Relaxed point defects in CdIn4Sb4S (R3m)

Each is one defect in a periodic cell, named by the atoms that it adds and removes. Nearby atoms may have rearranged, and its site needn't be the most stable one. Unless it was free, the lattice is the bulk crystal's, which may come from another functional.

One interstitial Sb atom (Cd7In28S7Sb29, charge +3), relaxed in r2SCAN:
71
Lattice="-9.1424 -7.9175 0 2.2856 -11.8763 0 0 -2.6392 18.4558" pbc="T T T"
Cd -6.882 -11.852 0.125
Cd -2.257 -11.911 0.089
Cd 2.239 -11.897 0.125
Cd -4.575 -7.918 0.069
Cd -2.264 -3.909 0.127
Cd -4.535 -15.815 0.152
Cd -0.016 -7.955 0.171
S -6.89 -17.191 0.785
S -4.537 -13.206 0.781
S -0.001 -13.194 0.813
S -2.296 -9.283 0.768
S -6.876 -9.218 0.766
S -4.538 -5.261 0.765
S -0.006 -5.241 0.784
In -6.883 -17.164 3.316
In -4.57 -13.187 3.311
In -2.313 -9.259 3.304
In -6.866 -9.22 3.304
In -4.576 -5.277 3.302
In -0.009 -5.253 3.321
In -0.023 -13.182 3.358
Sb -6.856 -14.522 4.219
Sb -2.297 -14.531 4.244
Sb -6.861 -6.595 4.234
Sb -2.283 -6.618 4.207
Sb 0.001 -2.627 4.235
Sb -4.588 -10.564 4.258
Sb -0.016 -10.553 4.267
In -2.295 -6.629 7.039
In -4.593 -18.467 7.073
In -6.856 -14.52 7.058
In -2.335 -14.494 7.072
In -4.586 -10.548 7.106
In -0.012 -10.54 7.098
In 0.019 -2.609 7.063
Sb -2.29 -3.962 7.914
Sb -6.867 -11.896 8.031
Sb -2.28 -11.879 8.049
Sb -4.582 -7.905 8.03
Sb 0.007 -7.903 8.041
Sb -6.869 -19.794 8.054
Sb -4.575 -15.851 8.06
In -2.286 -3.962 10.707
In -6.853 -11.829 10.849
In -6.874 -19.801 10.878
In -4.593 -15.847 10.89
In -2.298 -11.92 10.867
In -4.532 -7.92 10.852
In 0.004 -7.912 10.866
Sb -4.592 -13.205 11.816
Sb -2.258 -9.27 11.812
Sb -6.839 -9.21 11.814
Sb -6.868 -17.178 11.868
Sb -2.272 -17.166 11.909
Sb 0.003 -13.218 11.946
Sb 0.017 -5.271 11.888
Sb -2.26 -3.981 14.002
In -4.445 -13.09 14.607
In -6.867 -9.372 14.611
In -2.382 -9.129 14.604
In -6.866 -17.151 14.68
In -2.675 -17.344 14.793
In -0.001 -12.802 14.834
In 0.351 -5.486 14.791
Sb -2.248 -14.578 15.681
Sb -4.545 -10.523 15.724
Sb -2.31 -6.496 15.712
Sb -0.056 -2.704 15.71
Sb -4.827 -18.708 15.832
Sb -6.513 -14.594 15.801
Sb -0.071 -10.245 15.847

One interstitial Sb atom (Cd7In28S7Sb29, charge -1), loosely relaxed in r2SCAN:
71
Lattice="-9.1424 -7.9175 0 2.2856 -11.8763 0 0 -2.6392 18.4558" pbc="T T T"
Cd -4.175 -15.349 -0.002
Cd -2.161 -11.73 0.018
Cd -2.23 -4.025 0.001
S -5.723 -18.567 0.817
S -0.097 -13.347 0.811
S -4.419 -12.908 0.837
S -6.945 -9.666 0.78
S -2.223 -9.275 0.771
S -0.023 -5.325 0.793
S -4.526 -5.065 0.788
Sb -6.68 -16.316 0.862
In -6.937 -9.229 3.248
In -2.281 -9.201 3.24
In -0.02 -13.147 3.329
In -4.642 -5.207 3.299
In -0.045 -5.245 3.313
In -4.597 -13.081 3.353
In -6.889 -16.921 3.536
Sb -4.623 -18.456 4.232
Sb -2.338 -6.571 4.214
Sb -2.323 -14.459 4.276
Sb -0.004 -10.505 4.262
Sb -4.588 -10.446 4.255
Sb -0.04 -2.621 4.284
Sb -6.877 -14.307 4.463
In -4.578 -18.422 7.057
In -2.342 -14.456 7.11
In -4.599 -10.475 7.082
In -0.046 -10.533 7.085
In -2.321 -6.554 7.055
In -0.038 -2.582 7.117
In -6.894 -14.369 7.265
Sb -6.87 -19.738 8.046
Sb -0.038 -7.894 8.046
Sb -2.322 -3.925 8.034
Sb -4.605 -15.8 8.089
Sb -2.334 -11.831 8.087
Sb -4.59 -7.86 8.078
Sb -6.868 -11.743 8.163
In -6.902 -19.765 10.872
In -4.612 -15.796 10.926
In -2.35 -11.866 10.925
In -0.061 -7.951 10.878
In -4.62 -7.884 10.908
In -2.311 -3.934 10.866
In -6.875 -11.813 10.987
Sb -2.298 -17.124 11.844
Sb -0.03 -13.187 11.834
Sb -0.026 -5.306 11.784
Sb -6.887 -17.153 11.864
Sb -6.906 -9.178 11.903
Sb -2.353 -9.235 11.887
Sb -4.606 -13.183 11.956
In -0.043 -5.336 14.598
In -6.892 -17.22 14.706
In -2.32 -17.174 14.669
In -0.079 -13.218 14.673
In -6.895 -9.256 14.735
In -2.37 -9.236 14.733
In -4.633 -13.234 14.82
Sb -0.079 -10.588 15.618
Sb -0.071 -2.728 15.568
Sb -4.559 -18.485 15.695
Sb -6.927 -14.597 15.662
Sb -2.306 -14.567 15.693
Sb -2.307 -6.607 15.665
Sb -4.632 -10.58 15.769
Cd -5.733 -9.946 18.241
Cd -0.11 -3.383 18.269
Cd -6.85 -14.74 18.442
Cd -0.182 -10.616 18.405

One interstitial Sb atom (Cd7In28S7Sb29, charge -3), relaxed in r2SCAN:
71
Lattice="-9.1424 -7.9175 0 2.2856 -11.8763 0 0 -2.6392 18.4558" pbc="T T T"
Cd -2.552 -4.463 0.013
Sb -2.267 -14.492 0.482
S -6.821 -16.905 0.81
S -5.344 -12.942 0.806
S 0.675 -12.671 0.811
S -2.072 -9.38 0.808
S -6.857 -9.269 0.785
S -4.468 -6.13 0.789
S -0.214 -5.363 0.813
In -4.582 -5.478 3.147
In -4.756 -13.12 3.181
In 0.157 -13.075 3.179
In -6.887 -17.089 3.327
Sb -2.282 -14.523 3.337
In -2.246 -9.25 3.322
In -6.867 -9.24 3.304
In -0.057 -5.306 3.332
Sb -4.551 -10.543 4.262
Sb 0.022 -10.541 4.347
Sb -6.899 -6.599 4.257
Sb -2.303 -6.631 4.329
Sb 0.008 -2.672 4.275
Sb -6.894 -14.5 4.356
In -2.314 -14.514 6.45
In -4.608 -18.425 7.103
In -4.509 -10.553 7.117
In -0.034 -2.684 7.125
In -6.838 -14.569 7.191
In -0.07 -10.554 7.185
In -2.288 -6.532 7.157
Sb -6.858 -19.808 8.04
Sb -4.445 -15.789 8.021
Sb -2.291 -12.038 8.01
Sb -6.834 -11.884 8.042
Sb -4.583 -7.906 8.046
Sb -2.411 -3.874 8.015
Sb -0.027 -7.913 8.114
In -4.574 -15.855 10.841
In -2.303 -11.872 10.828
In -2.301 -3.943 10.84
In -6.841 -19.786 10.871
In -6.847 -11.882 10.876
In -4.572 -7.873 10.883
In -0.031 -7.89 10.937
Sb -6.866 -17.149 11.827
Sb -4.559 -13.232 11.835
Sb 0.012 -13.181 11.806
Sb -2.305 -9.259 11.841
Sb -6.828 -9.243 11.841
Sb -2.277 -17.137 11.902
Sb -0.012 -5.242 11.861
In 0.035 -13.179 14.638
In -6.866 -17.138 14.665
In -4.568 -13.209 14.676
In -6.837 -9.234 14.684
In -2.304 -9.245 14.676
In -0.009 -5.259 14.71
In -2.278 -17.145 14.779
Sb -4.61 -18.477 15.647
Sb -2.227 -14.465 15.646
Sb 0.006 -10.559 15.643
Sb -6.875 -14.51 15.661
Sb -4.556 -10.611 15.67
Sb -2.255 -6.648 15.676
Sb 0.041 -2.607 15.67
Cd -6.427 -22.043 18.446
Cd -4.841 -18.038 18.43
Cd -1.665 -14.47 18.42
Cd -7.368 -14.383 18.433
Cd -4.445 -11.134 18.443
Cd 0.014 -10.545 18.431

One interstitial Sb atom (Cd7In28S7Sb29, charge +2, atomic moments summing to 0.5 μB), relaxed in r2SCAN:
71
Lattice="-9.1424 -7.9175 0 2.2856 -11.8763 0 0 -2.6392 18.4558" pbc="T T T"
Cd -4.572 -7.92 0.044
Cd -4.559 -15.839 0.123
Cd -6.865 -11.865 0.126
Cd -2.284 -11.904 0.082
Cd 2.248 -11.9 0.14
Cd -0.015 -7.939 0.125
Cd -2.273 -3.919 0.167
S -6.903 -17.189 0.787
S -4.541 -13.233 0.794
S -0.011 -13.195 0.802
S -2.291 -9.256 0.759
S -6.865 -9.226 0.776
S -4.558 -5.273 0.769
S 0.003 -5.235 0.788
In -6.887 -17.151 3.313
In -4.564 -13.2 3.32
In -0.03 -13.18 3.339
In -6.872 -9.223 3.314
In -2.31 -9.23 3.291
In -4.58 -5.276 3.303
In -0.013 -5.244 3.319
Sb -6.863 -14.513 4.213
Sb -4.578 -10.561 4.224
Sb -0.023 -10.549 4.242
Sb -6.869 -6.591 4.23
Sb -2.285 -6.596 4.226
Sb -2.287 -14.535 4.265
Sb -0.014 -2.623 4.251
In -6.857 -14.509 7.046
In -4.588 -18.467 7.07
In -2.287 -14.521 7.104
In -0.009 -10.552 7.075
In -4.569 -10.544 7.064
In -2.293 -6.573 7.072
In -0.027 -2.635 7.089
Sb -6.862 -19.797 8.035
Sb -4.579 -15.84 8.033
Sb -6.854 -11.876 7.983
Sb -2.283 -11.88 8.027
Sb -4.573 -7.91 8.008
Sb 0.004 -7.915 7.999
Sb -2.287 -3.965 8.103
In -6.826 -11.892 10.801
In -2.27 -11.881 10.847
In -4.578 -7.912 10.83
In 0.031 -7.927 10.817
In -6.873 -19.799 10.865
In -4.568 -15.853 10.86
In -2.275 -3.983 10.964
Sb -6.846 -17.171 11.836
Sb -4.547 -13.205 11.795
Sb -6.852 -9.266 11.766
Sb -2.271 -9.227 11.761
Sb 0.091 -5.327 11.842
Sb -2.32 -17.198 11.908
Sb 0.005 -13.172 11.907
Sb -2.205 -4.028 14.445
In -4.477 -13.072 14.594
In -6.85 -9.356 14.564
In -2.364 -9.139 14.56
In -6.863 -17.131 14.652
In 0.356 -5.52 14.719
In -2.705 -17.333 14.775
In -0.022 -12.796 14.765
Sb -2.292 -14.532 15.708
Sb -4.546 -10.493 15.701
Sb -4.862 -18.708 15.808
Sb -6.524 -14.576 15.799
Sb -0.059 -10.248 15.801
Sb -2.382 -6.566 15.789
Sb -0.021 -2.652 15.757

One interstitial Sb atom (Cd7In28S7Sb29, charge -2, atomic moments summing to 0.5 μB), relaxed in r2SCAN:
71
Lattice="-9.1424 -7.9175 0 2.2856 -11.8763 0 0 -2.6392 18.4558" pbc="T T T"
Cd -4.821 -15.387 0.021
Cd -1.677 -11.842 0.007
Cd -2.565 -4.446 0.027
Sb -2.262 -14.486 0.705
S -6.859 -9.272 0.741
S -6.818 -16.897 0.785
S -5.321 -12.92 0.792
S 0.673 -12.664 0.819
S -2.069 -9.37 0.782
S -4.487 -6.115 0.781
S -0.215 -5.363 0.783
In -4.587 -5.459 3.14
In -4.738 -13.123 3.169
In 0.127 -13.108 3.175
In -6.895 -17.097 3.294
In -6.877 -9.244 3.252
In -2.247 -9.247 3.29
In -0.052 -5.309 3.295
Sb -2.297 -14.536 3.763
Sb -4.561 -10.536 4.221
Sb -6.907 -6.611 4.213
Sb 0.009 -2.679 4.238
Sb -6.895 -14.502 4.31
Sb 0.019 -10.551 4.304
Sb -2.299 -6.633 4.288
In -2.298 -14.517 6.762
In -4.599 -18.465 7.044
In -6.872 -14.529 7.134
In -4.559 -10.539 7.061
In -0.017 -10.538 7.127
In -2.284 -6.593 7.105
In -0.005 -2.661 7.076
Sb -6.851 -19.812 8.038
Sb -4.52 -15.83 7.987
Sb -2.291 -11.944 7.983
Sb -4.585 -7.909 8.035
Sb -2.335 -3.937 7.989
Sb -6.839 -11.876 8.055
Sb -0.011 -7.917 8.107
In -4.551 -15.85 10.832
In -2.306 -11.901 10.829
In -2.32 -3.934 10.835
In -6.839 -19.788 10.873
In -6.855 -11.865 10.899
In -4.571 -7.883 10.875
In -0.023 -7.894 10.938
Sb -6.846 -17.148 11.816
Sb -4.568 -13.236 11.834
Sb 0.012 -13.185 11.81
Sb -2.303 -9.273 11.818
Sb -0.026 -5.242 11.846
Sb -2.274 -17.147 11.892
Sb -6.829 -9.227 11.859
In -6.841 -17.138 14.663
In -4.569 -13.218 14.688
In 0.014 -13.19 14.656
In -6.828 -9.218 14.71
In -2.303 -9.24 14.666
In -0.028 -5.245 14.702
In -2.272 -17.143 14.772
Sb -6.892 -14.508 15.635
Sb 0.016 -10.554 15.608
Sb -4.584 -18.464 15.689
Sb -2.239 -14.487 15.686
Sb -4.547 -10.612 15.658
Sb -2.264 -6.643 15.691
Sb 0.038 -2.599 15.662
Cd -6.43 -22.041 18.437
Cd -7.367 -14.39 18.407
Cd -4.444 -11.125 18.43
Cd 0.019 -10.539 18.397

One interstitial In atom (Cd7In29S7Sb28, charge +3), loosely relaxed in r2SCAN:
71
Lattice="-9.1424 -7.9175 0 2.2856 -11.8763 0 0 -2.6392 18.4558" pbc="T T T"
Cd -2.663 -11.724 0.001
Cd -8.8 -7.798 0.038
Cd -4.542 -15.861 0.067
Cd -6.897 -11.906 0.055
Cd 0.003 -7.974 0.08
Cd -4.568 -7.929 0.109
Cd -2.258 -4.279 0.092
S -6.805 -17.167 0.777
S 0.06 -13.369 0.758
S -4.646 -13.22 0.795
S -6.785 -9.273 0.797
S -2.314 -9.233 0.784
S 0.021 -5.375 0.799
S -4.577 -5.338 0.794
In -6.837 -17.148 3.315
In -4.6 -13.176 3.332
In -6.86 -9.218 3.339
In -2.322 -9.232 3.327
In -4.569 -5.27 3.331
In -0.013 -5.293 3.336
In -0.014 -13.164 3.36
Sb -2.298 -14.507 4.229
Sb 0 -10.527 4.221
Sb -0.001 -2.648 4.216
Sb -6.857 -14.527 4.25
Sb -4.582 -10.559 4.264
Sb -6.846 -6.595 4.26
Sb -2.29 -6.608 4.259
In -4.582 -18.459 7.099
In -6.868 -14.515 7.091
In -2.303 -14.502 7.078
In -4.584 -10.554 7.103
In -0.01 -10.538 7.067
In -2.299 -6.591 7.101
In -0.01 -2.63 7.059
Sb -6.865 -19.794 8.016
Sb -4.573 -15.829 8.043
Sb -6.866 -11.882 8.027
Sb -2.28 -11.871 8.031
Sb -4.577 -7.923 8.039
Sb -0.004 -7.919 8.038
Sb -2.288 -3.95 8.018
In -6.867 -19.771 10.84
In -6.845 -11.891 10.849
In -2.277 -3.943 10.84
In -4.575 -15.841 10.868
In -2.269 -11.855 10.856
In -4.591 -7.913 10.862
In 0.011 -7.912 10.861
Sb -6.849 -17.158 11.834
Sb -2.263 -17.153 11.798
Sb -4.54 -13.201 11.813
Sb 0.015 -13.197 11.812
Sb -6.875 -9.252 11.8
Sb -2.281 -9.219 11.831
Sb 0.008 -5.278 11.798
In -2.376 -17.186 14.596
In -6.85 -17.132 14.641
In -0.006 -13.065 14.612
In -4.743 -13.039 14.605
In -2.3 -9.401 14.629
In -6.745 -9.089 14.595
In 0.105 -5.32 14.599
Sb -2.352 -14.48 15.613
Sb 0.06 -2.638 15.644
Sb -4.601 -18.44 15.737
Sb -6.819 -14.545 15.722
Sb 0.036 -10.503 15.749
Sb -2.261 -6.583 15.696
Sb -4.607 -10.509 15.763
In -0.023 -15.769 16.713

One interstitial In atom (Cd7In29S7Sb28, charge +2, atomic moments summing to 0.6 μB), relaxed in r2SCAN:
71
Lattice="-9.1424 -7.9175 0 2.2856 -11.8763 0 0 -2.6392 18.4558" pbc="T T T"
Cd -4.541 -15.876 0.018
Cd -6.939 -11.906 0.025
Cd 0.106 -8.015 0.016
Cd -4.561 -7.807 0.044
Cd -8.767 -7.919 0.059
Cd -2.114 -4.301 0.074
S -6.768 -17.217 0.773
S -4.699 -13.182 0.772
S -6.673 -9.28 0.801
S -2.344 -9.141 0.765
S 0.097 -5.453 0.825
S -4.536 -5.259 0.783
S -1.605 -1.723 0.912
In -6.833 -17.166 3.303
In -4.59 -13.168 3.313
In -6.845 -9.24 3.331
In -2.316 -9.232 3.308
In -4.565 -5.273 3.319
In 0.043 -13.221 3.352
In 0.023 -5.303 3.358
Sb -2.284 -14.509 4.204
Sb 0.003 -10.56 4.182
Sb -6.837 -6.61 4.249
Sb -6.826 -14.547 4.26
Sb -4.564 -10.564 4.276
Sb -2.278 -6.606 4.251
Sb 0.042 -2.673 4.292
In -0.007 -10.55 7.036
In -4.572 -18.47 7.09
In -6.846 -14.527 7.099
In -2.29 -14.501 7.058
In -4.568 -10.56 7.116
In -2.289 -6.592 7.092
In 0.015 -2.643 7.116
Sb -6.861 -19.79 8.019
Sb -4.549 -15.843 8.043
Sb -6.845 -11.896 8.047
Sb -2.264 -11.881 8.036
Sb -4.567 -7.923 8.04
Sb 0.005 -7.93 8.024
Sb -2.288 -3.955 8.027
In -6.887 -19.762 10.848
In -4.584 -15.828 10.875
In -6.876 -11.868 10.866
In -2.285 -11.857 10.867
In -4.597 -7.911 10.866
In -0.007 -7.907 10.857
In -2.301 -3.95 10.854
Sb -2.287 -17.155 11.825
Sb -6.866 -17.145 11.836
Sb -4.575 -13.184 11.803
Sb -0.002 -13.198 11.818
Sb -6.886 -9.231 11.807
Sb -2.292 -9.224 11.823
Sb -0.014 -5.277 11.813
In -2.399 -17.195 14.641
In -4.778 -13.062 14.599
In -0.015 -13.087 14.633
In -2.323 -9.302 14.638
In -6.83 -9.145 14.619
In -0.014 -5.276 14.629
In -6.9 -17.103 14.656
Sb -2.401 -14.455 15.554
Sb -4.654 -18.448 15.701
Sb -6.909 -14.499 15.693
Sb -4.616 -10.499 15.703
Sb -0.006 -10.512 15.7
Sb -2.316 -6.604 15.699
Sb 0.006 -2.62 15.67
In -0.142 -15.747 16.968
Cd -3.08 -14.058 18.258

S in place of one In atom (Cd7In27S8Sb28, charge +1), relaxed in r2SCAN:
70
Lattice="-9.1424 -7.9175 0 2.2856 -11.8763 0 0 -2.6392 18.4558" pbc="T T T"
Cd -2.26 -11.857 0.016
Cd -4.577 -7.922 0.006
Cd -2.313 -3.951 0.007
Cd -0.002 -0.028 0.034
Cd -4.612 -15.819 0.072
Cd -6.853 -11.926 0.116
Cd 0.034 -7.889 0.101
S -4.603 -5.283 0.74
S -6.856 -17.171 0.774
S -4.553 -13.187 0.769
S 0 -13.198 0.758
S -6.85 -9.28 0.759
S -2.265 -9.212 0.75
S -0.002 -5.272 0.772
In -6.867 -17.144 3.303
In -4.57 -13.173 3.299
In -0.012 -13.182 3.282
In -6.865 -9.237 3.283
In -2.291 -9.206 3.275
In -4.597 -5.263 3.265
In -0.016 -5.257 3.302
Sb -6.856 -14.505 4.224
Sb -2.284 -14.515 4.229
Sb -0.011 -10.552 4.224
Sb -4.562 -10.543 4.233
Sb -6.858 -6.605 4.222
Sb -2.3 -6.582 4.223
Sb -0.006 -2.63 4.236
In -4.566 -18.47 7.063
In -6.865 -14.503 7.07
In -2.286 -14.507 7.073
In -4.573 -10.546 7.082
In -0.01 -10.547 7.067
In -2.299 -6.59 7.069
In -0.008 -2.63 7.081
Sb -6.851 -19.788 8.018
Sb -4.569 -15.838 8.015
Sb -6.855 -11.875 8.042
Sb -2.28 -11.879 8.045
Sb -0.002 -7.918 8.021
Sb -2.284 -3.963 8.044
Sb -4.567 -7.918 8.052
In -6.853 -19.734 10.849
In -4.595 -15.843 10.848
In -6.873 -11.861 10.887
In -2.284 -11.875 10.887
In -4.566 -7.912 10.898
In 0.005 -7.934 10.861
In -2.287 -3.951 10.884
Sb -2.293 -17.141 11.837
Sb -4.575 -13.212 11.815
Sb 0.036 -13.186 11.822
Sb -6.867 -9.22 11.833
Sb 0.002 -5.305 11.837
Sb -6.854 -17.139 11.873
Sb -2.271 -9.251 11.858
In -4.566 -13.276 14.635
In 0.142 -13.208 14.647
In -2.311 -17.056 14.668
In -2.288 -9.289 14.697
In -6.876 -9.196 14.664
In -0.056 -5.374 14.666
S -6.898 -17.105 14.909
Sb -4.629 -18.398 15.711
Sb -6.859 -14.611 15.749
Sb -2.204 -14.431 15.679
Sb -4.614 -10.622 15.666
Sb 0.103 -10.537 15.739
Sb -2.364 -6.648 15.674
Sb 0.08 -2.735 15.696

Sb in place of one In atom (Cd7In27S7Sb29, charge +1, atomic moments summing to 0.5 μB), relaxed in r2SCAN:
70
Lattice="-9.1424 -7.9175 0 2.2856 -11.8763 0 0 -2.6392 18.4558" pbc="T T T"
Cd -2.269 -11.872 0.029
Cd -4.572 -7.922 0.026
Cd -2.302 -3.957 0.023
Cd -0.001 -0.024 0.033
Cd -4.594 -15.837 0.089
Cd -6.849 -11.91 0.093
Cd 0.015 -7.905 0.097
S -6.857 -17.162 0.778
S -4.567 -13.201 0.772
S 0.001 -13.201 0.768
S -6.85 -9.26 0.77
S -2.277 -9.234 0.772
S -4.577 -5.287 0.767
S 0.006 -5.282 0.772
In -6.869 -17.141 3.306
In -4.576 -13.178 3.299
In -0.009 -13.181 3.291
In -6.866 -9.229 3.291
In -2.293 -9.218 3.294
In -4.587 -5.266 3.288
In -0.008 -5.259 3.3
Sb -6.855 -14.507 4.235
Sb -2.285 -14.512 4.228
Sb -0.005 -10.554 4.238
Sb -4.57 -10.549 4.234
Sb -6.86 -6.599 4.233
Sb -2.289 -6.587 4.224
Sb -0.003 -2.632 4.235
In -4.573 -18.475 7.071
In -6.862 -14.505 7.074
In -2.289 -14.51 7.064
In -4.575 -10.551 7.072
In -0.008 -10.551 7.077
In -2.296 -6.588 7.06
In -0.011 -2.634 7.074
Sb -6.855 -19.798 8.032
Sb -4.566 -15.84 8.021
Sb -6.855 -11.875 8.034
Sb -2.283 -11.883 8.035
Sb -4.564 -7.922 8.037
Sb -0.004 -7.915 8.021
Sb -2.287 -3.963 8.037
In -6.861 -19.826 10.862
In -4.53 -15.813 10.851
In -6.863 -11.866 10.869
In -2.289 -11.875 10.869
In -4.57 -7.915 10.872
In -0.054 -7.886 10.852
In -2.292 -3.948 10.873
Sb -6.859 -17.144 11.709
Sb -4.57 -13.196 11.838
Sb 0.005 -5.272 11.848
Sb -2.273 -17.164 11.853
Sb 0 -13.198 11.854
Sb -2.287 -9.252 11.854
Sb -6.846 -9.238 11.851
Sb -6.866 -17.142 14.691
In -2.263 -17.105 14.688
In -4.536 -13.202 14.667
In 0.043 -13.221 14.687
In -6.861 -9.247 14.683
In -2.325 -9.231 14.69
In -0.043 -5.287 14.679
Sb -4.498 -18.496 15.736
Sb -6.845 -14.454 15.736
Sb -2.254 -14.495 15.692
Sb -4.585 -10.583 15.686
Sb -0.049 -10.589 15.74
Sb -2.297 -6.616 15.686
Sb 0.031 -2.667 15.695

Cd in place of one S atom (Cd8In28S6Sb28, charge -2), relaxed in r2SCAN:
70
Lattice="-9.1424 -7.9175 0 2.2856 -11.8763 0 0 -2.6392 18.4558" pbc="T T T"
Cd -6.826 -11.906 0.039
Cd -2.343 -11.809 0.043
Cd -4.6 -7.942 0.031
Cd -2.259 -4.007 0.058
Cd -0.049 -7.925 0.388
Cd -4.523 -15.893 0.46
S -0.056 -13.3 0.766
S -4.537 -13.072 0.84
S -6.846 -9.342 0.805
S -2.402 -9.222 0.812
S -4.443 -5.353 0.808
S 0.006 -5.153 0.834
In -6.877 -16.4 2.154
In -0.027 -13.023 3.306
In -6.881 -9.052 3.35
In -4.641 -5.291 3.346
In -4.643 -13.058 3.373
In -2.207 -9.217 3.352
In 0.023 -5.155 3.372
Sb -4.86 -18.226 4.032
Sb 0.302 -10.318 3.964
Sb -2.299 -14.448 4.191
Sb -2.278 -6.548 4.248
Sb -6.865 -14.473 4.295
Sb -4.571 -10.417 4.269
Sb -0.024 -2.522 4.269
In 0.046 -10.544 6.819
In -4.6 -18.455 6.878
In -2.309 -14.488 7.029
In -6.849 -14.486 7.124
In -4.561 -10.515 7.092
In -2.272 -6.576 7.081
In -0.014 -2.592 7.099
Sb -6.852 -19.745 8.026
Sb -4.554 -15.866 8.04
Sb -2.225 -11.845 7.979
Sb 0.013 -7.972 7.996
Sb -4.595 -7.872 8.024
Sb -6.846 -11.843 8.064
Sb -2.299 -3.936 8.057
In -2.259 -11.873 10.835
In 0.001 -8.004 10.823
In -6.855 -19.773 10.87
In -4.572 -15.857 10.882
In -6.846 -11.855 10.9
In -4.582 -7.904 10.873
In -2.315 -3.942 10.903
Sb 0.003 -5.355 11.712
Sb -4.543 -13.211 11.833
Sb -6.844 -17.173 11.925
Sb -2.29 -17.17 11.922
Sb 0.019 -13.19 11.896
Sb -2.287 -9.262 11.874
Sb -6.857 -9.229 11.892
In -0.009 -5.483 14.522
In -4.569 -13.257 14.692
In -2.271 -9.328 14.747
In -6.838 -17.247 14.798
In -2.316 -17.248 14.791
In 0.026 -13.238 14.771
In -6.878 -9.276 14.757
Sb 0.015 -2.899 15.531
Sb -6.848 -14.583 15.679
Sb -2.276 -14.577 15.704
Sb -4.579 -10.634 15.688
Sb -2.264 -6.687 15.7
Sb -4.583 -18.571 15.922
Sb 0.022 -10.628 15.88
Cd -6.866 -20.205 17.935
Cd -0.025 -3.186 18.338

Cd in place of one S atom (Cd8In28S6Sb28, charge +1, atomic moments summing to 0.5 μB), relaxed in r2SCAN:
70
Lattice="-9.1424 -7.9175 0 2.2856 -11.8763 0 0 -2.6392 18.4558" pbc="T T T"
Cd -6.778 -11.954 0.025
Cd -2.261 -11.781 0.029
Cd -4.662 -7.955 0.025
Cd -2.28 -3.975 0.06
S -0.043 -13.286 0.836
S -4.486 -5.287 0.825
S -0.025 -5.211 0.838
S -4.466 -13.119 0.851
S -6.831 -9.381 0.857
S -2.4 -9.2 0.852
In -6.879 -17.124 2.623
In -4.619 -13.19 3.406
In -0.016 -13.161 3.39
In -2.273 -9.255 3.411
In -6.867 -9.195 3.413
In -4.59 -5.286 3.382
In 0.029 -5.279 3.395
Sb -4.699 -18.386 4.145
Sb -6.855 -14.667 4.17
Sb 0.133 -10.485 4.152
Sb -2.29 -14.513 4.288
Sb -4.58 -10.554 4.313
Sb -2.28 -6.603 4.292
Sb -0.006 -2.643 4.301
In -4.611 -18.435 7.02
In -6.863 -14.529 7.039
In 0.022 -10.522 7.022
In -2.296 -14.5 7.127
In -2.289 -6.581 7.133
In -0.008 -2.625 7.14
In -4.578 -10.542 7.151
Sb -2.25 -11.856 8.044
Sb -4.603 -7.891 8.043
Sb -6.856 -19.777 8.063
Sb -4.577 -15.832 8.067
Sb -6.856 -11.9 8.055
Sb 0.012 -7.918 8.066
Sb -2.29 -3.951 8.1
In -6.858 -19.782 10.907
In -4.586 -15.828 10.909
In -6.858 -11.876 10.896
In -2.267 -11.868 10.887
In -4.59 -7.903 10.891
In 0.005 -7.909 10.905
In -2.297 -3.951 10.935
Sb -6.854 -17.162 11.903
Sb -2.296 -17.16 11.888
Sb -4.554 -13.191 11.861
Sb 0.016 -13.196 11.902
Sb -6.856 -9.245 11.887
Sb -2.283 -9.237 11.853
Sb 0.008 -5.277 11.876
In -2.272 -17.188 14.721
In -6.868 -17.102 14.738
In -4.56 -13.198 14.697
In -0.047 -13.231 14.739
In -6.807 -9.266 14.726
In -2.284 -9.215 14.695
In -0.011 -5.266 14.707
Sb -4.594 -18.5 15.723
Sb -2.301 -14.557 15.714
Sb -6.847 -14.491 15.708
Sb -4.532 -10.579 15.707
Sb 0.019 -10.585 15.723
Sb -2.261 -6.605 15.725
Sb 0.011 -2.616 15.74
Cd -6.863 -19.801 18.017
Cd -3.97 -18.135 18.403
Cd -0.575 -10.222 18.415
Cd -0.001 -3.387 18.404
